Relaxed crystal structures

Mn2SiO4 (Fddd), relaxed in r2SCAN:
{"group": "Fddd", "origin": 2, "cell": {"a": 5.881, "b": 11.22, "c": 9.461}, "sites": [["Mn", "16g", 0.125, 0.125, 0.4366], ["Si", "8a", 0.125, 0.125, 0.125], ["O", "32h", 0.9685, 0.0475, 0.2343]]}

Fe2SiO4 (Fddd), relaxed in r2SCAN:
{"group": "Fddd", "origin": 2, "cell": {"a": 5.742, "b": 10.954, "c": 9.603}, "sites": [["Fe", "16g", 0.125, 0.125, 0.4205], ["Si", "8a", 0.125, 0.125, 0.125], ["O", "32h", 0.9686, 0.0429, 0.2319]]}

Fe2SiO5 (I41/amd), relaxed in r2SCAN:
{"group": "I4_1/amd", "origin": 2, "cell": {"a": 5.378, "c": 12.442}, "sites": [["Fe", "8c", 0, 0, 0], ["Si", "4b", 0, 0.25, 0.375], ["O", "4a", 0, 0.75, 0.125], ["O", "16h", 0, 0.5041, 0.3046]]}

Cr2SiO4 (Fddd), relaxed in HSE06:
{"group": "Fddd", "origin": 2, "cell": {"a": 5.665, "b": 11.148, "c": 9.879}, "sites": [["Cr", "16g", 0.125, 0.125, 0.4839], ["Si", "8a", 0.125, 0.125, 0.125], ["O", "32h", 0.9551, 0.049, 0.2269]]}

Co2SiO4 (Fddd), relaxed in r2SCAN:
{"group": "Fddd", "origin": 2, "cell": {"a": 5.651, "b": 11.002, "c": 9.265}, "sites": [["Co", "16g", 0.125, 0.125, 0.4336], ["Si", "8a", 0.125, 0.125, 0.125], ["O", "32h", 0.9648, 0.0461, 0.2376]]}
